Relaxed crystal structures

Cu2PSe4F (I4/mmm), relaxed in r2SCAN+rVV10:
{"group": "I4/mmm", "cell": {"a": 7.029, "c": 11.645}, "sites": [["Cu", "8g", 0, 0.5, 0.1276], ["P", "4e", 0, 0, 0.1103], ["Se", "16m", 0.2441, 0.2441, 0.121], ["F", "4e", 0, 0, 0.2506]]}

Cu2PSe4 (I-42m), relaxed in r2SCAN+rVV10:
{"group": "I-42m", "cell": {"a": 5.596, "c": 9.808}, "sites": [["P", "2a", 0, 0, 0], ["Cu", "4d", 0, 0.5, 0.25], ["Se", "8i", 0.2425, 0.2425, 0.1179]]}

Cu2PSe4F (C2), relaxed in r2SCAN+rVV10:
{"group": "C2", "cell": {"a": 12.858, "b": 6.98, "c": 8.379, "beta": 98.54}, "sites": [["Se", "4c", 0.9462, 0.037, 0.2018], ["Se", "4c", 0.9402, 0.4822, 0.2092], ["Se", "4c", 0.2045, 0.7676, 0.1743], ["Se", "4c", 0.1984, 0.278, 0.2541], ["P", "4c", 0.1142, 0.0018, 0.2662], ["F", "4c", 0.134, -0.0433, 0.4526], ["Cu", "4c", 0.0896, 0.497, 0.0779], ["Cu", "4c", 0.348, 0.2527, 0.1103]]}

Cu2PSe4F (Fmm2), relaxed in r2SCAN+rVV10:
{"group": "Fmm2", "cell": {"a": 7.706, "b": 7.797, "c": 56.937}, "sites": [["Cu", "8b", 0.25, 0.25, 0], ["Cu", "8b", 0.25, 0.25, 0.0887], ["Cu", "8b", 0.25, 0.25, 0.1784], ["Cu", "8b", 0.25, 0.25, 0.9114], ["Cu", "8b", 0.25, 0.25, 0.8215], ["P", "4a", 0, 0, 0.0444], ["P", "4a", 0, 0, 0.6329], ["P", "4a", 0, 0, 0.4558], ["P", "4a", 0, 0, 0.8673], ["Se", "8c", 0, 0.2461, 0.0239], ["Se", "8c", 0, 0.2536, 0.1126], ["Se", "8c", 0, 0.1511, 0.199], ["Se", "8c", 0, 0.254, 0.9354], ["Se", "8c", 0, 0.2386, 0.846], ["Se", "8d", 0.2524, 0, 0.9766], ["Se", "8d", 0.2473, 0, 0.0651], ["Se", "8d", 0.2596, 0, 0.1543], ["Se", "8d", 0.2477, 0, 0.8878], ["Se", "8d", 0.3458, 0, 0.8018], ["P", "4a", 0, 0, 0.7465], ["F", "4a", 0, 0, 0.7193], ["F", "8d", 0.2053, 0, 0.746], ["F", "8c", 0, 0.1692, 0.7606]]}

Cu2PSe4F (P-42m), relaxed in r2SCAN+rVV10:
{"group": "P-42m", "cell": {"a": 5.536, "c": 32.423}, "sites": [["P", "1a", 0, 0, 0], ["P", "2h", 0.5, 0.5, 0.1535], ["P", "2g", 0, 0, 0.3069], ["Cu", "4m", 0, 0.5, 0.0767], ["Cu", "4m", 0, 0.5, 0.2305], ["Cu", "4m", 0, 0.5, 0.3869], ["Se", "4n", 0.2448, 0.2448, 0.0359], ["Se", "4n", 0.2551, 0.2551, 0.8825], ["Se", "4n", 0.2555, 0.2555, 0.1893], ["Se", "4n", 0.2456, 0.2456, 0.7284], ["Se", "4n", 0.2362, 0.2362, 0.3449], ["Se", "4n", 0.3518, 0.3518, 0.5808], ["P", "1c", 0, 0, 0.5], ["F", "2g", 0, 0, 0.4493], ["F", "4n", 0.2052, 0.2052, 0.4991]]}

Cu2PSe4F (P21212), relaxed in r2SCAN+rVV10:
{"group": "P2_12_12", "cell": {"a": 5.537, "b": 5.498, "c": 56.156}, "sites": [["Cu", "2b", 0, 0.5, -0.0001], ["Cu", "2b", 0, 0.5, 0.0891], ["Cu", "2b", 0, 0.5, 0.911], ["Cu", "2b", 0, 0.5, 0.1781], ["Cu", "2b", 0, 0.5, 0.8218], ["Cu", "2b", 0, 0.5, 0.2672], ["Cu", "2b", 0, 0.5, 0.7333], ["Cu", "2b", 0, 0.5, 0.3649], ["Cu", "2b", 0, 0.5, 0.639], ["Cu", "2a", 0, 0, 0.3146], ["P", "2a", 0, 0, 0.0445], ["P", "2a", 0, 0, 0.8664], ["P", "2a", 0, 0, 0.2226], ["P", "2a", 0, 0, 0.6854], ["Se", "4c", 0.2449, 0.7544, 0.0237], ["Se", "4c", 0.2449, 0.2458, 0.0653], ["Se", "4c", 0.2551, 0.7458, 0.1128], ["Se", "4c", 0.2552, 0.2545, 0.1544], ["Se", "4c", 0.2446, 0.7547, 0.2018], ["Se", "4c", 0.2442, 0.2457, 0.2433], ["Se", "4c", 0.2617, 0.7412, 0.2911], ["Se", "4c", 0.2537, 0.2642, 0.3383], ["Se", "4c", 0.2888, 0.7251, 0.3858], ["Se", "4c", 0.1977, 0.9274, 0.4211], ["P", "2a", 0, 0, 0.5305], ["F", "2a", 0, 0, 0.558], ["F", "4c", 0.3476, 0.2556, 0.4694], ["F", "4c", 0.2959, 0.629, 0.4832]]}

Cu2PSe4F (C2), relaxed in r2SCAN+rVV10:
{"group": "C2", "cell": {"a": 14.148, "b": 6.602, "c": 8.127, "beta": 96.69}, "sites": [["Se", "4c", 0.971, 0.037, 0.2213], ["Se", "4c", 0.9613, 0.3988, 0.2397], ["Se", "4c", 0.1767, 0.708, 0.2608], ["Se", "4c", 0.2188, 0.227, 0.1496], ["P", "4c", 0.1281, 0.0192, 0.2761], ["F", "4c", 0.1479, 0.0877, 0.463], ["Cu", "4c", 0.0847, 0.4809, 0.0632], ["Cu", "4c", 0.2999, 0.8892, 0.1342]]}

Cu2PSe4F (C2221), relaxed in r2SCAN+rVV10:
{"group": "C222_1", "cell": {"a": 115.117, "b": 5.507, "c": 5.501}, "sites": [["Cu", "4a", 0.9886, 0, 0], ["Cu", "4a", 0.5116, 0, 0], ["Cu", "4a", 0.9451, 0, 0], ["Cu", "4a", 0.5549, 0, 0], ["Cu", "4a", 0.9015, 0, 0], ["Cu", "4a", 0.5985, 0, 0], ["Cu", "4a", 0.858, 0, 0], ["Cu", "4a", 0.642, 0, 0], ["Cu", "4a", 0.8143, 0, 0], ["Cu", "4a", 0.6857, 0, 0], ["P", "4a", 0.0331, 0, 0], ["P", "4a", 0.4234, 0, 0], ["P", "4a", 0.1203, 0, 0], ["P", "4a", 0.3361, 0, 0], ["Se", "4b", 0, 0.2524, 0.25], ["Se", "8c", 0.0231, 0.2483, 0.7505], ["Se", "8c", 0.0433, 0.2447, 0.245], ["Se", "8c", 0.0665, 0.2542, 0.746], ["Se", "8c", 0.0868, 0.2548, 0.2548], ["Se", "8c", 0.1101, 0.2457, 0.7542], ["Se", "8c", 0.1304, 0.2461, 0.2462], ["Se", "8c", 0.1537, 0.2554, 0.7447], ["Se", "8c", 0.1743, 0.2554, 0.2553], ["Se", "8c", 0.1975, 0.247, 0.7531], ["Se", "4a", 0.2089, 0, 0], ["P", "4a", 0.265, 0, 0], ["F", "4a", 0.2784, 0, 0], ["F", "8c", 0.235, 0.3379, 0.2617], ["F", "8c", 0.2416, 0.2988, 0.6371]]}

Cu2PSe4F (C2/m), relaxed in r2SCAN+rVV10:
{"group": "C2/m", "cell": {"a": 8.214, "b": 7.857, "c": 21.876, "beta": 95.21}, "sites": [["Se", "4i", 0.8866, 0, 0.0358], ["Se", "4i", 0.3564, 0, 0.0311], ["Cu", "8j", 0.8817, 0.2562, 0.0936], ["Se", "8j", 0.6451, 0.2436, 0.1477], ["P", "4i", 0.66, 0, 0.2024], ["Se", "4i", 0.9115, 0, 0.2495], ["Se", "4i", 0.4381, 0, 0.2533], ["Cu", "8j", 0.9336, 0.2453, 0.3123], ["Se", "8j", 0.6996, 0.2553, 0.3729], ["P", "4i", 0.2372, 0, 0.4163], ["F", "4i", 0.4152, 0, 0.4475], ["F", "4i", 0.1419, 0, 0.4747]]}

Cu4PSe8 (P2/c), no spin, relaxed in r2SCAN+rVV10:
{"group": "P2/c", "cell": {"a": 5.823, "b": 5.817, "c": 17.194, "beta": 98.41}, "sites": [["P", "2e", 0, 0.1074, 0.25], ["Se", "4g", 0.6417, 0.3779, 0.0463], ["Se", "4g", 0.1745, 0.8439, 0.0419], ["Cu", "4g", 0.9461, 0.6119, 0.1138], ["Cu", "4g", 0.4361, 0.1033, 0.1141], ["Se", "4g", 0.2079, 0.3447, 0.1849], ["Se", "4g", 0.7356, 0.8722, 0.1841]]}

Cu2PSe4F (C2/m), relaxed in r2SCAN+rVV10:
{"group": "C2/m", "cell": {"a": 7.95, "b": 7.877, "c": 54.804, "beta": 91.19}, "sites": [["Se", "4i", 0.3724, 0, 0.0144], ["Se", "4i", 0.8455, 0, 0.0152], ["Cu", "8j", 0.3566, 0.2495, 0.0381], ["Se", "8j", 0.1103, 0.2442, 0.0615], ["P", "4i", 0.1117, 0, 0.0829], ["Se", "4i", 0.357, 0, 0.1034], ["Se", "4i", 0.8739, 0, 0.1037], ["Cu", "8j", 0.3682, 0.2494, 0.1276], ["Se", "8j", 0.1219, 0.257, 0.1511], ["P", "4i", 0.6255, 0, 0.1723], ["Se", "4i", 0.3865, 0, 0.1933], ["Se", "4i", 0.8707, 0, 0.1933], ["Cu", "8j", 0.3818, 0.2501, 0.2171], ["Se", "8j", 0.1352, 0.2433, 0.2405], ["P", "4i", 0.1384, 0, 0.2618], ["Se", "4i", 0.3833, 0, 0.2828], ["Se", "4i", 0.8994, 0, 0.2828], ["Cu", "8j", 0.3946, 0.2501, 0.3068], ["Se", "8j", 0.148, 0.2561, 0.3304], ["P", "4i", 0.651, 0, 0.3512], ["Se", "4i", 0.4214, 0, 0.3734], ["Se", "4i", 0.8884, 0, 0.3731], ["Cu", "8j", 0.4071, 0.2511, 0.3977], ["Se", "8j", 0.1608, 0.1506, 0.4173], ["F", "4i", 0.5708, 0, 0.44], ["P", "4i", 0.6263, 0, 0.4672], ["F", "4i", 0.8173, 0, 0.4594], ["F", "4i", 0.4342, 0, 0.4746], ["F", "8j", 0.6531, 0.1701, 0.4806]]}

Cu2PSe4F (P-1), relaxed in r2SCAN+rVV10:
{"group": "P-1", "cell": {"a": 5.236, "b": 6.479, "c": 22.004, "alpha": 82.97, "beta": 78.52, "gamma": 67.28}, "sites": [["Cu", "2i", 0.1586, 0.4938, 0.175], ["Cu", "2i", 0.1666, 0.0717, 0.4042], ["Cu", "2i", 0.0614, 0.3326, 0.6487], ["Cu", "2i", 0.4124, 0.8944, 0.233], ["P", "2i", 0.3213, 0.7193, 0.7086], ["P", "2i", 0.6159, 0.7053, 0.0801], ["Se", "2i", 0.0809, 0.7379, 0.439], ["Se", "2i", -0.0026, 0.8121, 0.7929], ["Se", "2i", 0.299, 0.573, 0.2644], ["Se", "2i", 0.2426, 0.6256, 0.6212], ["Se", "2i", 0.3237, 0.1848, 0.4839], ["Se", "2i", 0.5451, 0.4029, 0.0894], ["Se", "2i", 0.2191, 0.1711, 0.8539], ["Se", "2i", 0.5523, 0.9775, 0.3207], ["F", "2i", 0.3534, 0.9132, 0.0654], ["F", "2i", 0.1822, 0.2921, 0.9821]]}
